Relaxed structures from a DFT study of these cases:
- the reaction Si* + F* + C2H6(g) → Si(C2H5)* + HF(g) at a top Si atom (originally bonded to 3 O and 1 F) on amorphous SiO2 with 4.1 F per nm²
- a top Si atom (originally bonded to 3 O and 1 F) carrying 1 C2H5 (the surface has 1 F fewer) on amorphous SiO2 with 4.1 F per nm²

They can include metastable forms and reference structures, such as a clean host or a free molecule. Learned potentials proposed many of the starting structures, and made any amorphous part.

A slab (C2F5H11O54Si29), relaxed in r2SCAN+rVV10 with the first 43 atoms held:
101
Lattice="12.0481 0 0 -0.1842 12.0409 0 0 0 30" pbc="T T F"
H 6.495 8.504 6
H 1.397 2.37 6.221
H 5.891 4.253 6.189
H 11.44 11.547 6.235
O 0.269 11.591 6.618
O 0.771 2.226 6.933
O 8.161 3.645 7.092
H 10.633 4.226 7.212
Si 6.606 3.958 7.436
Si 6.571 8.685 7.449
Si 0.771 0.764 7.654
O 7.192 10.182 7.744
H 2.94 4.14 7.884
Si 9.444 3.98 8.027
O 5.941 2.668 8.148
O 7.549 7.546 8.092
O 5.076 8.57 8.086
O 2.237 0.405 8.21
O 6.488 5.182 8.481
O 9.145 0.083 8.704
O 11.695 0.874 8.784
O 9.067 5.368 8.81
O 3.884 10.753 8.875
O 9.703 2.679 8.951
Si 7.654 6.183 8.968
Si 7.948 10.878 9.001
Si 3.326 0.06 9.346
Si 10.2 1.178 9.301
Si 2.994 4.342 9.335
Si 4.285 9.267 9.312
Si 5.335 2.545 9.649
O 8.806 9.659 9.647
O 4.435 1.199 9.654
O 2.707 5.875 9.705
O 2.968 8.441 9.835
O 4.384 3.811 9.963
O 1.833 3.47 10.075
O 6.863 11.426 10.101
O 7.36 6.45 10.524
O 5.329 9.28 10.562
Si 2.962 7.071 10.73
O 2.308 11.819 10.685
O 6.532 2.605 10.753
O 10.3 1.105 10.918
Si 9.239 9.623 11.224
O 11.585 3.343 11.38
O 4.442 6.918 11.375
Si 1.152 3.303 11.523
O 8.933 3.234 11.636
O 9.225 8.066 11.607
O 10.679 10.265 11.574
Si 7.016 11.505 11.711
Si 10.339 2.447 11.848
O 1.751 7.089 11.801
Si 7.99 7.059 11.886
Si 5.261 8.243 11.854
Si 7.548 2.473 11.97
O 7.839 0.885 12.124
O 1.636 1.895 12.137
O 8.091 10.367 12.108
Si 2.112 0.35 12.159
O 1.554 4.546 12.478
O 6.699 7.845 12.484
O 5.61 11.344 12.481
O 11.464 6.132 12.713
O 0.688 11.518 12.73
Si 1.041 6.046 12.828
O 8.707 6.002 12.879
O 4.341 8.853 13.024
Si 11.348 10.736 12.988
O 3.43 0.296 13.106
O 10.457 2.076 13.409
O 7.012 2.938 13.423
Si 10.139 6.099 13.655
Si 4.668 11.86 13.711
O 10.25 11.582 13.832
O 11.66 9.415 13.865
O 1.516 6.391 14.319
O 5.674 0.967 14.495
Si 9.962 0.95 14.456
F 10.209 4.789 14.528
O 10.158 7.38 14.635
Si 4.183 9.109 14.605
Si 6.984 1.894 14.674
O 8.376 1.06 14.789
O 4.374 10.697 14.795
O 2.77 8.587 15.137
Si 11.117 8.581 15.137
F 5.334 8.368 15.387
Si 1.77 7.376 15.593
F 10.725 1.182 15.808
H 3.441 4.858 15.831
F 6.797 2.721 15.992
O 0.332 8.044 15.973
F 10.251 9.499 16.07
H 4.506 6.18 16.308
C 3.67 5.56 16.634
C 2.442 6.407 16.998
H 1.634 5.765 17.365
H 4.012 4.979 17.492
H 2.675 7.094 17.818

A slab (C2F5H11O54Si29), relaxed in r2SCAN+rVV10 with the first 43 atoms held:
101
Lattice="12.0481 0 0 -0.1842 12.0409 0 0 0 30" pbc="T T F"
H 6.495 8.504 6
H 1.397 2.37 6.221
H 5.891 4.253 6.189
H 11.44 11.547 6.235
O 0.269 11.591 6.618
O 0.771 2.226 6.933
O 8.161 3.645 7.092
H 10.633 4.226 7.212
Si 6.606 3.958 7.436
Si 6.571 8.685 7.449
Si 0.771 0.764 7.654
O 7.192 10.182 7.744
H 2.94 4.14 7.884
Si 9.444 3.98 8.027
O 5.941 2.668 8.148
O 7.549 7.546 8.092
O 5.076 8.57 8.086
O 2.237 0.405 8.21
O 6.488 5.182 8.481
O 9.145 0.083 8.704
O 11.695 0.874 8.784
O 9.067 5.368 8.81
O 3.884 10.753 8.875
O 9.703 2.679 8.951
Si 7.654 6.183 8.968
Si 7.948 10.878 9.001
Si 3.326 0.06 9.346
Si 10.2 1.178 9.301
Si 2.994 4.342 9.335
Si 4.285 9.267 9.312
Si 5.335 2.545 9.649
O 8.806 9.659 9.647
O 4.435 1.199 9.654
O 2.707 5.875 9.705
O 2.968 8.441 9.835
O 4.384 3.811 9.963
O 1.833 3.47 10.075
O 6.863 11.426 10.101
O 7.36 6.45 10.524
O 5.329 9.28 10.562
Si 2.962 7.071 10.73
O 2.308 11.819 10.685
O 6.532 2.605 10.753
O 10.302 1.104 10.918
Si 9.239 9.622 11.224
O 11.59 3.339 11.384
O 4.441 6.92 11.377
Si 1.157 3.302 11.526
O 8.937 3.236 11.633
O 9.223 8.066 11.609
O 10.679 10.264 11.572
Si 7.019 11.508 11.71
Si 10.341 2.446 11.848
O 1.75 7.088 11.8
Si 7.988 7.058 11.886
Si 5.26 8.245 11.855
Si 7.551 2.475 11.968
O 7.844 0.887 12.122
O 1.646 1.895 12.141
O 8.091 10.368 12.108
Si 2.113 0.347 12.161
O 1.555 4.546 12.481
O 6.697 7.845 12.485
O 5.612 11.351 12.479
O 11.466 6.133 12.725
O 0.685 11.518 12.729
Si 1.044 6.047 12.833
O 8.706 5.994 12.871
O 4.339 8.863 13.019
Si 11.345 10.735 12.987
O 3.428 0.281 13.112
O 10.454 2.076 13.41
O 7.018 2.942 13.421
Si 10.133 6.097 13.655
Si 4.674 11.862 13.712
O 10.246 11.582 13.828
O 11.65 9.413 13.865
O 1.53 6.397 14.321
Si 9.958 0.948 14.454
O 5.671 0.978 14.49
F 10.204 4.791 14.534
O 10.131 7.384 14.627
Si 4.151 9.12 14.597
Si 6.984 1.899 14.673
O 8.373 1.058 14.788
O 4.405 10.697 14.801
Si 11.096 8.579 15.133
O 2.698 8.665 15.084
F 5.235 8.312 15.407
Si 1.763 7.415 15.573
F 10.722 1.176 15.806
F 6.802 2.725 15.99
O 0.302 8.025 15.968
F 10.233 9.501 16.065
H 1.703 4.536 16.553
H 3.537 6.272 16.743
C 2.5 6.517 16.992
C 1.723 5.251 17.377
H 0.69 5.482 17.64
H 2.552 7.21 17.838
H 2.18 4.756 18.234

A slab (C2F5H11O54Si29), relaxed in r2SCAN+rVV10 with the first 43 atoms held:
101
Lattice="12.0481 0 0 -0.1842 12.0409 0 0 0 30" pbc="T T F"
H 6.495 8.504 6
H 1.397 2.37 6.221
H 5.891 4.253 6.189
H 11.44 11.547 6.235
O 0.269 11.591 6.618
O 0.771 2.226 6.933
O 8.161 3.645 7.092
H 10.633 4.226 7.212
Si 6.606 3.958 7.436
Si 6.571 8.685 7.449
Si 0.771 0.764 7.654
O 7.192 10.182 7.744
H 2.94 4.14 7.884
Si 9.444 3.98 8.027
O 5.941 2.668 8.148
O 7.549 7.546 8.092
O 5.076 8.57 8.086
O 2.237 0.405 8.21
O 6.488 5.182 8.481
O 9.145 0.083 8.704
O 11.695 0.874 8.784
O 9.067 5.368 8.81
O 3.884 10.753 8.875
O 9.703 2.679 8.951
Si 7.654 6.183 8.968
Si 7.948 10.878 9.001
Si 3.326 0.06 9.346
Si 10.2 1.178 9.301
Si 2.994 4.342 9.335
Si 4.285 9.267 9.312
Si 5.335 2.545 9.649
O 8.806 9.659 9.647
O 4.435 1.199 9.654
O 2.707 5.875 9.705
O 2.968 8.441 9.835
O 4.384 3.811 9.963
O 1.833 3.47 10.075
O 6.863 11.426 10.101
O 7.36 6.45 10.524
O 5.329 9.28 10.562
Si 2.962 7.071 10.73
O 2.308 11.819 10.685
O 6.532 2.605 10.753
O 10.309 1.103 10.915
Si 9.22 9.584 11.229
O 11.584 3.352 11.408
O 4.454 6.924 11.357
Si 1.151 3.286 11.53
O 10.664 10.235 11.543
O 8.945 3.225 11.649
O 9.184 8.028 11.658
Si 7.015 11.497 11.708
Si 10.346 2.432 11.86
O 1.84 7.083 11.862
Si 7.894 7.08 11.91
Si 5.204 8.276 11.86
Si 7.555 2.467 11.968
O 7.838 0.878 12.112
O 1.587 1.848 12.133
O 8.09 10.362 12.11
Si 2.091 0.304 12.17
O 1.559 4.515 12.507
O 6.647 7.944 12.477
O 5.603 11.341 12.47
O 0.707 11.401 12.742
Si 1.364 6.038 13.009
O 8.324 5.995 13.018
O 4.249 8.867 13.017
Si 11.359 10.602 12.975
O 3.415 0.275 13.117
O 11.886 6.505 13.312
O 10.471 1.993 13.405
O 7.056 2.92 13.44
O 11.59 9.186 13.72
Si 4.67 11.861 13.704
O 10.313 11.468 13.873
Si 11.438 7.702 14.335
Si 9.986 0.851 14.441
O 2.235 6.238 14.357
O 5.679 0.973 14.476
Si 8.939 6.073 14.507
Si 4.187 9.123 14.612
Si 7.026 1.843 14.666
O 9.903 7.352 14.725
O 8.392 0.956 14.75
F 9.717 4.732 14.767
O 4.424 10.702 14.803
O 2.792 8.658 15.245
F 5.352 8.331 15.32
F 7.778 6.16 15.552
Si 1.985 7.277 15.606
O 0.384 7.629 15.614
F 10.721 1.108 15.806
F 6.892 2.646 16.005
H 3.601 6.33 17.115
C 2.536 6.571 17.204
H 2.022 5.614 17.346
H 2.835 8.44 18.287
C 2.289 7.502 18.398
H 1.23 7.746 18.498
H 2.615 7.039 19.329
